Relaxed structures: amorphous SiO2/HfO2 with an oxide layer of 75% Nd and 25% Ac

Each slab has the added oxide between SiO2 below and HfO2 above. Learned potentials melted, quenched and relaxed it. DFT then relaxed only its middle, for up to 12 steps.

A slab (Ac2Hf24Nd6O108Si24), relaxed in r2SCAN:
164
Lattice="10.5 0 0 0 10.5 0 0 0 30" pbc="T T F"
O 0.8 4.905 5.469
O 2.121 7.28 5.453
O 0.813 2.128 5.814
O 10.127 7.461 5.824
O 3.674 9.359 5.758
O 4.831 1.484 5.862
O 3.021 3.514 5.929
Si 0.868 6.426 6.036
O 6.137 9.443 6.093
Si 1.425 3.586 6.217
O 0.05 10.174 6.227
Si 4.831 10.38 6.336
Si 3.241 7.932 6.424
Si 4.372 2.923 6.618
O 5.405 4.219 6.602
O 4.287 6.705 6.609
O 6.742 6.724 6.845
Si 9.913 8.779 6.777
Si 0.687 0.964 6.964
O 8.355 8.876 7.007
Si 6.857 8.357 7.089
Si 5.452 5.758 7.216
O 2.126 0.716 7.707
O 1.055 6.288 7.655
O 1.073 3.748 7.792
O 2.691 8.242 7.942
O 4.603 10.493 7.929
O 10.264 1.556 8.188
O 4.023 2.496 8.161
O 0.096 8.623 8.239
Si 1.317 7.613 8.545
Si 3.498 0.993 8.559
O 6.269 8.581 8.575
O 5.309 5.519 8.822
Si 0.381 2.865 8.947
O 9.556 3.726 9.41
O 3.491 0.727 10.101
O 1.375 7.233 10.069
Si 6.153 8.654 10.196
O 1.184 2.556 10.342
Si 5.922 5.558 10.306
O 7.19 4.558 10.41
Si 8.606 3.809 10.702
O 4.628 9.01 10.694
O 6.351 7.064 10.765
O 7.251 9.418 11.035
O 8.367 2.335 11.324
O 4.695 5.207 11.285
Si 3.498 10.213 11.378
Si 1.524 7.579 11.62
Si 1.815 2.35 11.849
O 9.409 4.686 11.839
O 2.513 8.897 11.816
O 2.879 3.564 12.043
O 2.247 0.808 12.064
O 2.396 6.293 12.18
Si 3.485 5.028 12.348
O 0.188 7.977 12.375
O 4.467 10.48 12.658
Si 8.207 1.714 12.832
Nd 8.238 8.599 12.965
O 9.067 0.382 13.1
O 6.628 1.488 13.098
Nd 4.617 7.834 13.092
O 0.886 2.472 13.213
Si 9.217 4.538 13.43
Si 5.519 0.529 13.792
O 8.623 3.045 13.791
O 4.071 5.41 13.782
O 8.27 5.737 13.942
Ac 0.946 9.94 13.964
O 6.182 9.567 14.161
O 0.075 4.653 14.334
O 6.303 7.087 14.615
O 3.114 8.27 14.592
Si 0.953 3.275 14.667
O 9.557 8.517 14.73
O 4.745 1.281 14.969
O 2.379 3.795 15.157
Si 7.17 5.853 15.204
O 6.629 4.356 15.445
Nd 2.412 6.302 15.528
O 0.183 2.416 15.794
Nd 4.554 3.378 15.978
O 0.74 9.741 16.291
Nd 5.776 8.655 16.399
Nd 8.594 3.371 16.547
O 7.365 1.602 16.621
O 7.917 6.267 16.597
O 4.288 5.975 16.667
O 0.525 6.8 16.731
Hf 9.727 8.492 16.684
O 7.811 9.316 16.849
O 3.52 2.305 17.804
Ac 1.012 1.038 17.877
Hf 7.745 0.528 18.212
O 9.567 4.834 18.432
O 2.589 7.438 18.405
O 6.034 7.366 18.392
O 5.827 10.019 18.385
O 9.621 10.009 18.38
O 6.072 4.769 18.474
O 2.437 4.913 18.473
O 9.067 2.191 18.649
O 9.421 7.428 18.564
O 2.887 10.194 18.563
Hf 4.234 6.204 18.679
Hf 0.81 6.289 18.692
Hf 7.744 6.159 18.772
Hf 4.452 0.964 19.006
O 6.37 1.896 19.188
O 0.969 2.497 19.85
Hf 2.558 3.649 20.041
Hf 9.72 3.566 19.999
Hf 2.557 8.832 20.018
Hf 5.932 3.595 20.079
Hf 6.052 8.719 20.076
Hf 9.597 8.876 20.084
O 0.818 7.643 20.185
O 4.307 7.657 20.227
O 7.698 7.484 20.323
O 4.161 2.431 20.387
O 7.817 4.625 20.414
O 4.299 4.962 20.431
O 7.792 10.11 20.376
O 0.774 4.944 20.494
O 0.799 10.107 20.516
O 4.384 10.16 20.604
O 2.553 3.747 22.156
O 6.05 3.749 22.158
O 9.552 3.743 22.16
O 2.552 8.995 22.172
O 6.05 8.996 22.172
O 9.551 8.992 22.171
O 2.552 1.021 22.36
O 6.055 1.021 22.362
O 9.553 1.016 22.364
O 2.551 6.273 22.357
O 6.057 6.273 22.362
O 9.554 6.271 22.358
Hf 0.802 5.158 22.642
Hf 4.303 5.161 22.642
Hf 7.805 5.159 22.645
Hf 0.804 10.407 22.656
Hf 4.303 10.408 22.656
Hf 7.801 10.406 22.658
Hf 2.554 2.497 23.741
Hf 6.053 2.497 23.743
Hf 9.553 2.492 23.744
Hf 2.553 7.74 23.751
Hf 6.055 7.742 23.753
Hf 9.554 7.739 23.751
O 0.805 3.787 24.113
O 4.299 3.789 24.113
O 7.799 3.786 24.115
O 0.803 9.034 24.127
O 4.301 9.034 24.127
O 7.798 9.033 24.129
O 0.803 1.349 24.174
O 4.303 1.35 24.172
O 7.803 1.347 24.177
O 0.802 6.593 24.173
O 4.303 6.594 24.171
O 7.808 6.593 24.176

A slab (Ac2Hf24Nd6O108Si24), relaxed in r2SCAN:
164
Lattice="10.5 0 0 0 10.5 0 0 0 29" pbc="T T F"
O 8.537 1.519 5.058
O 7.627 9.33 5.094
O 7.318 6.586 5.16
O 8.149 4.062 5.333
O 9.685 7.836 5.29
O 0.241 3.421 5.401
O 1.026 5.926 5.564
Si 9.214 2.897 5.717
O 5.529 4.662 5.705
Si 8.112 7.9 5.724
Si 7.677 0.293 5.789
Si 7.079 5.138 5.894
O 2.837 4.144 5.952
Si 0.442 7.311 6.143
O 6.146 0.677 6.222
Si 1.261 4.443 6.202
O 1.574 8.473 6.409
Si 4.309 4.074 6.631
O 4.557 2.524 6.943
O 8.451 0.153 7.207
O 9.367 2.627 7.315
O 7.882 7.853 7.345
Si 5.653 1.527 7.541
O 7.405 5.312 7.486
O 10.353 6.924 7.594
O 3.285 7.091 7.706
O 0.984 4.418 7.822
Si 2.449 8.462 7.792
Si 8.473 1.536 8.075
O 7.002 2.208 8.145
O 4.376 4.827 8.065
O 3.362 9.729 8.14
Si 7.291 6.694 8.334
O 5.745 7.101 8.483
Si 4.351 6.326 8.641
O 5.122 0.813 8.927
Si 0.122 7.562 9.105
O 1.528 8.35 9.094
Si 0.361 4.614 9.316
O 9.3 4.138 9.395
O 8.973 0.957 9.528
Si 3.975 10.304 9.491
O 8.047 6.445 9.717
O 9.717 8.767 9.715
O 0.39 6.161 9.879
O 3.977 6.474 10.214
Si 8.222 4.912 10.347
O 4.598 9.082 10.342
O 2.868 0.534 10.389
O 1.17 3.718 10.39
Si 8.983 10.063 10.415
O 7.449 9.442 10.519
O 6.83 4.238 10.626
O 3.816 3.328 10.716
Si 4.416 7.709 11.177
Si 2.431 3.535 11.415
Nd 5.691 2.493 11.57
O 9.067 5.13 11.71
O 5.99 7.426 11.719
Si 7.196 8.546 11.844
O 9.434 10.495 11.921
Si 2.79 0.684 12.027
O 1.977 2.133 12.249
O 8.618 7.777 12.264
O 3.481 7.799 12.446
O 2.347 4.712 12.509
O 4.319 0.69 12.554
O 1.86 10.073 12.708
Si 9.246 6.317 12.798
O 7.75 2.685 12.946
O 0.387 6.42 12.896
O 6.966 9.53 13.085
Nd 10.104 2.344 13.155
O 4.955 3.651 13.457
Si 1.417 5.328 13.675
Nd 6.039 5.713 13.677
Hf 1.855 8.287 13.674
Hf 9.043 9.625 13.94
O 8.308 5.889 14.004
O 0.526 4.171 14.322
O 10.489 8.448 14.351
Si 7.435 2.747 14.537
O 10.175 0.599 14.613
O 2.253 6.38 14.569
Nd 5.091 10.087 14.591
O 6.395 1.556 14.929
O 5.552 7.585 14.908
O 8.866 2.61 15.241
O 6.76 4.074 15.229
O 2.837 9.1 15.163
O 3.666 1.402 15.279
Hf 4.814 2.982 15.39
O 7.838 9.617 15.594
Nd 1.743 0.616 16.087
O 3.839 4.469 16.262
O 8.566 7.037 16.342
Hf 6.818 7.962 16.434
Ac 9.319 4.621 16.665
Ac 3.459 7.263 16.844
Nd 8.92 0.915 17.043
O 5.324 9.286 17.141
O 0.391 2.287 17.267
O 5.798 6.368 17.42
O 5.503 2.677 17.463
O 0.467 6.377 17.562
O 10.342 9.508 17.644
Hf 9.419 7.684 18.027
O 2.422 0.079 18.075
O 8.261 2.939 18.166
Hf 4.124 4.026 18.202
O 7.489 8.326 18.461
O 7.407 0.52 18.674
O 3.094 5.606 18.712
O 2.829 2.769 18.806
O 8.446 5.933 18.785
O 2.357 8.002 18.952
Hf 6.651 2.366 19.133
Hf 5.929 9.693 19.065
Hf 0.957 2.585 19.176
Hf 1.207 9.617 19.23
Hf 6.601 6.304 19.259
Hf 1.365 6.239 19.358
O 5.636 4.386 19.612
O 0.315 4.403 19.681
O 0.119 0.866 19.79
O 5.191 0.926 19.783
O 10.453 7.843 19.815
O 5.329 7.866 19.796
O 1.296 2.63 21.421
O 6.543 2.634 21.4
O 1.294 6.134 21.424
O 6.542 6.139 21.403
O 1.296 9.636 21.422
O 6.541 9.645 21.399
O 4.014 2.637 21.604
O 9.269 2.631 21.608
O 4.012 6.138 21.601
O 9.269 6.135 21.611
O 4.012 9.638 21.602
O 9.268 9.634 21.606
Hf 5.131 0.888 21.883
Hf 10.386 0.883 21.903
Hf 5.13 4.388 21.884
Hf 10.383 4.383 21.906
Hf 5.129 7.889 21.882
Hf 10.385 7.886 21.905
Hf 2.551 2.634 23.003
Hf 7.792 2.632 22.989
Hf 2.551 6.135 23.003
Hf 7.792 6.136 22.99
Hf 2.551 9.636 23.004
Hf 7.792 9.636 22.988
O 1.255 0.887 23.38
O 3.7 0.884 23.421
O 6.499 0.892 23.36
O 8.941 0.882 23.422
O 1.254 4.385 23.38
O 3.698 4.387 23.418
O 6.498 4.39 23.357
O 8.938 4.383 23.421
O 1.255 7.887 23.38
O 3.699 7.885 23.419
O 6.499 7.895 23.353
O 8.939 7.886 23.423

A slab (Ac2Hf24Nd6O108Si24), relaxed in r2SCAN:
164
Lattice="10.5 0 0 0 10.5 0 0 0 29" pbc="T T F"
O 0.289 7.352 5.073
O 8.168 8.371 5.072
O 7.539 0.433 5.232
O 5.524 9.154 5.203
O 8.546 5.795 5.281
O 2.95 8.216 5.278
O 7.878 3.098 5.607
Si 9.219 7.242 5.606
Si 7.068 9.426 5.673
O 3.415 0.221 5.934
Si 4.06 9.236 5.933
O 9.895 1.526 6
O 10.325 4.081 5.978
Si 1.636 7.568 6
Si 8.265 1.59 6.109
O 1.94 2.366 6.127
Si 8.732 4.411 6.1
Si 0.412 2.685 6.543
O 2.099 6.208 6.772
Si 2.875 1.327 6.978
O 9.375 7.399 7.224
O 1.203 8.597 7.19
O 7.112 9.356 7.305
O 4.313 8.902 7.484
O 4.19 2.051 7.623
O 8.316 4.594 7.644
O 7.849 1.303 7.688
O 9.588 9.929 7.937
Si 10.303 8.498 7.987
O 1.874 0.763 8.168
O 0.317 2.795 8.172
O 5.764 4.244 8.173
O 3.12 4.274 8.198
Si 2.657 5.803 8.247
Si 8.041 10.284 8.273
Si 4.426 3.384 8.526
O 3.954 6.67 8.703
Si 7.278 4.394 8.908
Si 4.047 8.277 8.927
Si 0.974 1.694 9.156
O 1.43 5.896 9.308
O 0.084 8.311 9.566
O 2.666 8.804 9.616
O 7.348 5.872 9.654
O 7.57 10.228 9.781
O 10.25 1.003 9.977
O 5.164 8.702 10.011
O 4.464 2.943 10.091
O 7.643 3.349 10.058
O 2.01 2.128 10.321
Si 1.358 8.636 10.518
Si 0.886 5.893 10.845
O 4.131 0.463 10.941
O 9.765 5.854 10.885
Si 8.199 6.333 10.932
Si 3.505 1.96 10.95
O 8.073 7.945 10.983
Si 7.712 9.465 11.183
Si 4.818 9.558 11.38
Si 10.351 0.439 11.496
O 1.443 7.339 11.478
O 1.083 9.884 11.501
O 1.678 4.923 11.821
O 8.953 10.172 11.944
O 6.352 9.891 11.999
Nd 7.904 2.583 12.288
O 7.545 5.864 12.336
O 3.335 2.434 12.469
O 4.07 8.687 12.46
O 10.366 1.54 12.611
Nd 3.453 6.464 12.878
O 5.871 2.728 13.252
Ac 0.998 3.49 13.734
O 9.085 3.671 13.709
Si 4.361 2.687 13.773
Si 6.949 6.411 13.759
O 5.426 5.954 13.866
O 7.085 7.992 14.175
O 3.625 3.976 14.413
O 7.919 1.08 14.63
O 4.175 1.333 14.688
Nd 6.12 10.203 14.74
O 2.897 6.83 14.87
Nd 9.891 10.442 14.922
O 1.223 1.382 14.985
O 7.776 5.741 15
O 9.834 8.112 15.115
O 0.808 4.825 15.786
Ac 8.089 3.403 15.963
Hf 2.741 0.782 16.097
Nd 4.653 5.334 16.135
Hf 8.191 7.409 16.091
Nd 1.166 7.193 16.17
O 7.763 9.393 16.408
O 1.266 9.732 16.403
O 4.426 9.909 16.356
O 5.915 3.656 16.55
O 2.534 2.516 17.207
O 6.471 6.737 17.311
O 9.517 6.577 17.41
Hf 1.284 4.032 17.529
O 9.913 3.384 17.67
O 2.644 5.617 17.705
O 9.703 0.747 17.774
O 6.309 0.866 17.924
O 2.785 0.23 18.209
Hf 4.753 9.884 18.317
Hf 7.966 10.153 18.3
Hf 0.761 9.908 18.373
O 1.324 7.991 18.6
O 4.151 8.049 18.759
O 6.531 8.944 19.049
O 9.472 8.92 18.975
O 4.439 3.111 19.311
O 7.894 3.234 19.29
Hf 6.161 6.981 19.266
Hf 2.844 1.969 19.427
Hf 9.687 2.271 19.362
Hf 2.787 6.706 19.393
Hf 9.805 6.973 19.353
Hf 6.209 2.239 19.46
O 1.178 3.142 19.462
O 7.988 6.24 19.849
O 0.928 0.646 19.928
O 0.921 5.854 19.904
O 4.58 5.856 19.921
O 4.567 0.625 19.951
O 8.071 0.805 19.951
O 2.759 1.908 21.562
O 6.255 1.905 21.56
O 9.758 1.902 21.56
O 2.751 7.156 21.556
O 6.258 7.153 21.558
O 9.76 7.153 21.558
O 9.758 4.625 21.747
O 9.758 9.877 21.749
O 2.756 4.63 21.751
O 6.258 4.628 21.752
O 2.758 9.882 21.753
O 6.257 9.878 21.75
Hf 1.008 0.498 22.043
Hf 4.508 0.498 22.044
Hf 8.008 0.495 22.043
Hf 1.006 5.747 22.04
Hf 4.507 5.745 22.04
Hf 8.009 5.744 22.041
Hf 2.757 3.162 23.145
Hf 6.257 3.16 23.143
Hf 9.758 3.161 23.142
Hf 2.756 8.41 23.14
Hf 6.257 8.41 23.14
Hf 9.758 8.409 23.141
O 1.008 1.87 23.516
O 4.508 1.871 23.517
O 8.007 1.869 23.512
O 1.007 7.119 23.514
O 4.503 7.12 23.507
O 8.009 7.119 23.51
O 1.005 4.312 23.569
O 4.507 4.312 23.57
O 8.009 4.311 23.57
O 1.006 9.561 23.57
O 4.508 9.56 23.57
O 8.007 9.56 23.569

A slab (Ac2Hf24Nd6O108Si24), relaxed in r2SCAN:
164
Lattice="10.5 0 0 0 10.5 0 0 0 30" pbc="T T F"
O 8.62 4.161 5.431
O 5.714 4.137 5.623
O 0.747 5.16 5.589
O 2.702 7.331 5.716
O 5.277 7.773 5.903
O 7.341 6.293 6.04
O 3.892 2.138 6.051
Si 7.195 4.681 6.101
O 3.81 9.864 6.228
Si 10.064 4.243 6.251
O 3.202 4.806 6.339
Si 2.022 5.938 6.306
Si 4.367 3.67 6.474
Si 3.845 8.242 6.471
O 0.061 2.708 6.6
O 7.486 8.92 6.689
Si 6.628 7.547 6.757
O 9.301 0.423 6.869
Si 3.911 0.792 7.009
Si 8.727 9.537 7.52
O 7.202 4.192 7.639
O 9.757 8.275 7.602
Si 9.943 1.676 7.724
O 9.688 4.899 7.702
O 1.394 6.51 7.688
O 2.667 0.768 8.02
O 5.21 1.019 8.005
O 4.679 3.568 8.063
O 3.847 7.892 8.075
O 6.277 7.185 8.324
Si 0.535 7.675 8.409
Si 8.517 4.153 8.559
O 8.979 2.593 8.676
O 1.433 8.998 8.653
O 0.371 0.977 8.855
Si 5.148 2.332 8.992
O 8.257 10.079 8.971
Si 1.675 0.043 9.057
Si 4.896 7.31 9.181
O 6.541 2.695 9.763
O 8.171 5.033 9.818
O 10.393 7.08 9.78
O 4.368 5.971 9.959
O 4.199 1.941 10.265
O 5.198 8.388 10.321
O 2.075 0.188 10.588
O 1.815 5.562 10.575
Si 8.488 10.3 10.569
O 8.39 1.373 11.039
Si 0.451 6.262 11.036
Si 7.169 2.411 11.241
Si 3.308 5.779 11.179
O 9.817 9.751 11.263
Si 8.339 5.085 11.395
O 7.245 9.624 11.379
Si 4.511 1.342 11.745
O 9.927 5.181 11.667
Si 5.74 9.08 11.652
O 7.594 6.403 11.916
O 7.788 3.702 11.998
O 3.234 7.226 11.958
O 4.673 10.254 11.967
O 3.513 4.463 12.096
O 5.972 1.916 12.199
Nd 0.843 0.859 12.34
O 0.648 7.259 12.32
O 3.383 1.89 12.795
O 6.003 8.152 12.944
Si 2.09 7.749 13
O 1.228 3.239 13.153
Si 2.826 3.43 13.177
Si 6.702 6.693 13.279
Nd 9.217 8.749 13.431
O 1.788 9.29 13.374
O 5.6 5.627 13.592
O 9.678 0.375 13.903
O 2.309 6.839 14.325
O 7.861 6.89 14.396
O 3.257 3.829 14.686
Ac 0.786 5.243 15.26
O 10.279 7.619 15.264
Nd 4.477 6.06 15.491
O 7.847 9.223 15.62
O 4.257 8.296 15.657
Nd 8.482 0.889 15.844
O 6.179 1.037 15.921
Ac 1.887 9.04 15.983
Nd 4.436 2.313 16.217
Hf 8.524 7.465 16.379
O 5.685 4.234 16.515
O 10.304 10.388 16.728
O 3.412 0.252 16.938
O 2.516 5.609 16.919
Nd 5.652 9.487 16.852
O 9.546 5.653 16.974
O 6.685 6.724 17.01
Hf 6.522 5.024 18.085
O 8.735 8.455 18.23
O 4.001 3.192 18.346
O 8.264 0.838 18.448
O 8.157 3.581 18.35
O 4.24 8.602 18.507
O 1.333 8.903 18.512
O 1.295 0.977 18.615
O 1.023 3.92 18.63
Hf 2.899 4.848 18.733
Hf 10.036 10.288 18.68
Hf 9.692 4.894 18.85
Hf 3.08 10.354 18.956
O 4.979 0.696 19.11
O 4.912 5.729 19.078
O 7.848 5.884 19.45
Hf 8.23 2.259 19.928
O 2.656 6.447 19.945
O 10.225 6.489 19.894
Hf 1.152 2.319 20.095
Hf 4.537 2.321 20.107
Hf 4.538 7.522 20.061
Hf 8.291 7.693 20.054
Hf 1.194 7.79 20.157
O 9.953 1.169 20.299
O 6.399 3.174 20.44
O 2.858 1.182 20.504
O 9.76 3.638 20.532
O 6.413 8.378 20.451
O 2.867 3.714 20.587
O 2.952 8.923 20.643
O 9.916 8.971 20.562
O 1.141 2.417 22.232
O 4.639 2.423 22.229
O 8.148 2.417 22.231
O 1.144 7.666 22.239
O 4.643 7.671 22.237
O 8.152 7.666 22.24
O 1.142 4.945 22.432
O 4.644 4.949 22.424
O 8.145 4.946 22.429
O 1.14 10.194 22.435
O 4.641 10.197 22.429
O 8.144 10.193 22.433
Hf 2.893 3.835 22.713
Hf 6.393 3.836 22.712
Hf 9.894 3.832 22.717
Hf 2.89 9.083 22.722
Hf 6.392 9.084 22.721
Hf 9.893 9.081 22.726
Hf 1.141 1.172 23.82
Hf 4.64 1.172 23.814
Hf 8.142 1.17 23.818
Hf 1.144 6.418 23.824
Hf 4.645 6.419 23.819
Hf 8.146 6.417 23.823
O 2.892 0.026 24.244
O 6.39 0.026 24.242
O 9.89 0.024 24.248
O 2.89 2.467 24.188
O 6.39 2.466 24.183
O 9.891 2.466 24.193
O 2.897 5.272 24.241
O 6.394 5.273 24.24
O 9.893 5.271 24.245
O 2.892 7.715 24.196
O 6.395 7.715 24.193
O 9.897 7.713 24.202

A slab (Ac2Hf24Nd6O108Si24), relaxed in r2SCAN:
164
Lattice="10.5 0 0 0 10.5 0 0 0 30" pbc="T T F"
O 6.755 5.609 5.464
O 3.919 6.022 5.455
O 9.316 6.219 5.472
O 10.026 8.776 5.471
O 8.464 3.611 5.639
O 1.366 6.71 5.637
O 8.96 0.891 5.853
Si 8.218 5.173 6.038
Si 10.4 7.28 6.039
Si 5.292 5.45 6.138
O 2.693 2.35 6.151
O 5.055 3.831 6.205
O 0.951 0.298 6.319
Si 9.948 10.167 6.321
Si 2.692 6.386 6.489
Si 8.991 2.382 6.558
O 4.995 1.237 6.846
Si 4.161 2.634 6.823
O 0.071 2.704 6.83
Si 1.38 1.749 6.917
O 3.12 7.67 7.383
O 5.401 6.365 7.505
O 5.299 9.043 7.457
O 2.547 5.173 7.582
O 8.339 5.241 7.657
O 10.437 7.407 7.669
O 9.418 9.768 7.819
O 8.08 2.36 7.912
Si 5.199 0.071 7.972
Si 4.609 7.704 8.04
O 3.86 3.095 8.345
O 1.715 1.569 8.48
O 6.625 0.3 8.679
Si 9.597 8.398 8.669
Si 3.162 4.442 8.91
O 8.208 7.57 8.938
O 3.906 0.121 8.95
Si 8.342 5.941 9.098
Si 7.36 1.657 9.157
Si 2.787 1.093 9.601
O 6.122 2.575 9.601
O 4.628 7.901 9.62
O 4.375 5.191 9.712
O 7.037 5.418 9.956
O 9.642 5.57 9.976
O 2.064 4.263 10.106
O 10.309 8.646 10.065
O 8.396 1.357 10.357
O 1.999 10.487 10.511
O 3.596 2.071 10.627
Si 5.627 5.21 10.775
Si 5.232 2.329 10.959
Ac 4.75 9.316 11.495
O 5.439 3.795 11.626
Si 9.741 5.67 11.594
Si 9.758 8.589 11.581
O 5.684 1.015 11.713
Si 1.972 4.455 11.734
Si 8.783 0.787 11.819
O 8.584 9.657 11.831
O 10.455 0.966 11.891
O 0.867 5.721 11.906
O 5.608 6.34 11.929
Si 1.24 10.498 11.924
O 9.253 7.161 12.082
O 9.037 4.566 12.446
O 0.653 9.001 12.35
O 1.442 3.154 12.524
O 3.12 4.995 12.74
O 2.44 0.275 12.96
O 8.315 1.499 13.141
O 6.302 8.469 13.202
Si 5.42 7.075 13.396
O 3.876 7.664 13.353
Nd 9.898 2.986 13.728
Nd 1.818 6.861 13.884
Nd 2.95 3.35 14.453
Si 2.217 0.261 14.61
O 5.982 6.437 14.743
O 1.129 1.474 14.847
O 1.776 9.228 14.889
O 1.349 4.748 15.007
O 3.638 0.854 15.1
O 10.294 7.27 15.212
Ac 7.627 8.26 15.267
O 5.739 2.839 15.971
O 9.285 3.387 16.017
O 9.419 9.712 16.353
Hf 0.615 8.664 16.481
Hf 4.757 1.436 16.686
Nd 10.377 5.382 16.687
Nd 10.177 1.32 16.848
O 6.15 10.301 16.757
O 1.88 7.053 16.986
O 3.134 2.7 17.237
O 8.362 6.755 17.186
O 1.594 10.343 17.166
Nd 7.418 3.43 17.55
O 8.276 1.354 18.143
Hf 6.999 10.413 18.538
O 5.717 1.656 18.562
O 1.379 5.061 18.714
O 6.053 8.33 18.656
O 0.578 8.477 18.688
O 0.785 1.728 18.769
O 9.252 4.464 18.764
O 6.414 5.23 18.75
Hf 7.551 6.927 18.941
Hf 2.172 7.048 18.948
Hf 2.207 3.101 19.009
Hf 1.762 10.443 19.152
O 3.17 8.899 19.401
O 8.386 9.077 19.4
O 3.152 1.228 19.743
O 3.909 6.518 19.825
O 3.897 3.61 20.009
Hf 5.249 5.042 20.346
Hf 10.378 5.005 20.268
O 9.003 6.666 20.323
Hf 4.916 8.388 20.267
Hf 4.942 1.799 20.398
Hf 9.983 8.479 20.405
O 5.856 10.329 20.525
O 1.012 6.832 20.712
O 1.072 3.494 20.812
O 0.753 10.067 20.819
O 6.273 3.292 20.859
O 6.243 6.859 20.857
O 4.985 1.548 22.472
O 10.235 1.553 22.47
O 4.989 5.049 22.472
O 10.238 5.054 22.471
O 10.242 8.546 22.473
O 4.991 8.554 22.475
O 2.26 1.548 22.666
O 7.51 1.549 22.669
O 2.264 5.049 22.668
O 7.514 5.05 22.666
O 2.269 8.548 22.666
O 7.516 8.547 22.668
Hf 1.146 3.299 22.953
Hf 6.396 3.299 22.956
Hf 1.148 6.799 22.956
Hf 6.399 6.798 22.957
Hf 1.149 10.297 22.953
Hf 6.397 10.297 22.957
Hf 3.731 1.547 24.055
Hf 8.98 1.549 24.054
Hf 3.731 5.046 24.056
Hf 8.983 5.049 24.056
Hf 3.735 8.547 24.058
Hf 8.985 8.547 24.056
O 5.023 3.298 24.424
O 10.273 3.301 24.422
O 5.026 6.796 24.425
O 10.277 6.798 24.428
O 5.026 10.299 24.43
O 10.275 10.301 24.421
O 2.582 3.296 24.482
O 7.833 3.3 24.483
O 2.585 6.799 24.486
O 7.836 6.798 24.485
O 2.584 10.296 24.482
O 7.835 10.297 24.483

A slab (Ac2Hf24Nd6O108Si24), relaxed in r2SCAN:
164
Lattice="10.5 0 0 0 10.5 0 0 0 29" pbc="T T F"
O 10.09 9.16 5.035
O 9.346 1.275 5.119
O 10.116 6.56 5.105
O 9.196 4.045 5.251
O 2.081 8.043 5.345
Si 0.441 7.893 5.617
O 7.469 5.895 5.785
Si 9.2 10.285 5.811
Si 9.087 5.543 5.896
O 4.703 9.292 5.935
O 7.614 9.796 5.907
Si 9.341 2.633 6.04
O 5.853 1.203 6.101
O 4.55 5.86 6.092
Si 3.198 8.731 6.417
Si 6.062 10.117 6.447
O 5.995 3.833 6.562
Si 6.083 5.442 6.559
O 0.166 2.857 6.942
Si 6.465 2.39 7.045
O 8.076 2.392 7.02
O 2.293 9.936 7.011
O 10.027 10.475 7.216
Si 3.392 6.002 7.293
O 0.282 7.858 7.258
O 1.754 5.787 7.36
O 9.614 5.577 7.473
O 3.493 7.612 7.57
Si 1.002 10.329 7.911
O 6.267 6.156 8.002
Si 0.398 6.431 8.069
O 6.15 9.936 8.063
O 3.85 4.76 8.263
O 1.461 1.271 8.492
Si 0.568 2.601 8.484
O 6.029 2.026 8.562
O 1.528 3.736 9.135
Si 6.368 0.592 9.237
O 0.916 9.413 9.284
O 9.723 2.396 9.355
Si 3.066 4.053 9.538
Si 6.509 6.256 9.596
O 0.226 6.55 9.649
O 7.823 0.613 9.99
O 8.07 6.435 9.96
O 3.781 2.699 10.134
O 5.683 7.578 10.056
O 2.576 0.452 10.371
O 5.297 0.537 10.459
Si 9.132 1.466 10.53
O 5.906 5.018 10.514
O 3.227 5.138 10.731
Si 9.517 6.249 10.737
Si 1.186 10.194 10.684
Si 3.867 1.25 10.844
O 10.29 0.436 11.009
O 9.578 4.679 11.111
O 3.987 8.872 11.55
Si 4.628 5.04 11.606
Si 5.282 7.934 11.59
O 8.716 2.33 11.838
O 9.523 7.141 12.059
O 1.606 9.533 12.138
O 4.906 6.501 12.33
Si 9.668 3.662 12.397
O 6.515 8.474 12.434
O 3.79 0.845 12.46
Si 3.194 9.767 12.643
O 0.646 3.148 12.667
O 4.526 3.925 12.701
Nd 6.733 0.291 13.171
Nd 7.385 6.23 13.202
O 8.891 4.351 13.632
Ac 0.08 8.391 14.15
O 3.397 9.258 14.105
Ac 2.447 3.678 14.19
O 8.514 10.005 14.369
O 6.921 1.892 14.605
O 1.203 6.071 14.765
O 8.355 7.41 14.858
O 0.634 0.223 15.107
O 6.706 5.329 15.086
O 5.868 9.809 15.088
Nd 9.081 1.589 15.464
O 3.2 1.709 15.595
O 0.382 3.212 15.641
O 3.895 6.678 15.867
Hf 4.322 8.726 15.921
Nd 9.012 5.213 15.978
Hf 7.546 8.965 15.993
O 2.28 8.704 16.315
Hf 1.987 0.341 16.45
Nd 5.575 1.748 16.475
Hf 1.93 6.598 16.51
O 10.337 7.448 16.53
Hf 5.635 5.747 16.701
O 6.013 7.854 16.721
O 2.413 4.457 16.817
O 7.751 0.294 16.952
O 8.181 3.134 16.965
Si 1.1 3.51 17.07
O 5.066 3.885 17.183
O 4.174 10.244 17.364
O 0.093 4.608 17.723
O 1.27 2.069 17.843
O 7.483 5.525 17.783
O 0.546 10.133 17.863
O 8.192 8.624 18.031
Hf 10.245 8.268 18.354
O 1.426 6.999 18.519
O 4.845 6.113 18.586
O 6.546 1.653 18.825
O 3.937 2.167 18.938
Hf 7.838 3.332 18.893
Hf 7.779 0.068 19.044
Hf 4.256 4.221 19.07
O 9.164 1.671 19.222
Hf 4.272 0.35 19.385
Hf 0.514 0.807 19.457
Hf 0.509 5.486 19.522
Nd 7.049 6.909 19.495
O 9.527 6.902 19.597
O 6.037 9.629 19.821
O 2.417 10.247 19.832
O 6.125 4.19 19.904
O 2.344 4.476 19.866
O 9.622 9.755 19.899
O 9.369 4.263 19.952
O 0.706 0.46 21.548
O 0.701 5.708 21.546
O 4.216 5.705 21.547
O 7.705 5.71 21.548
O 4.217 0.455 21.553
O 7.717 0.46 21.55
O 0.706 3.184 21.739
O 4.209 3.179 21.737
O 7.706 3.183 21.741
O 0.711 8.435 21.735
O 4.214 8.432 21.74
O 7.712 8.433 21.745
Hf 2.458 4.298 22.026
Hf 5.958 4.302 22.031
Hf 9.455 4.303 22.029
Hf 2.462 9.551 22.032
Hf 5.965 9.55 22.035
Hf 9.462 9.555 22.032
Hf 0.707 1.718 23.131
Hf 4.21 1.717 23.132
Hf 7.709 1.717 23.132
Hf 0.708 6.968 23.125
Hf 4.211 6.964 23.129
Hf 7.711 6.965 23.133
O 2.459 0.426 23.499
O 5.966 0.427 23.503
O 9.462 0.426 23.506
O 2.458 5.675 23.491
O 5.96 5.675 23.505
O 9.456 5.676 23.501
O 2.458 2.867 23.557
O 5.955 2.868 23.561
O 9.457 2.869 23.559
O 2.459 8.115 23.557
O 5.959 8.117 23.562
O 9.465 8.118 23.559
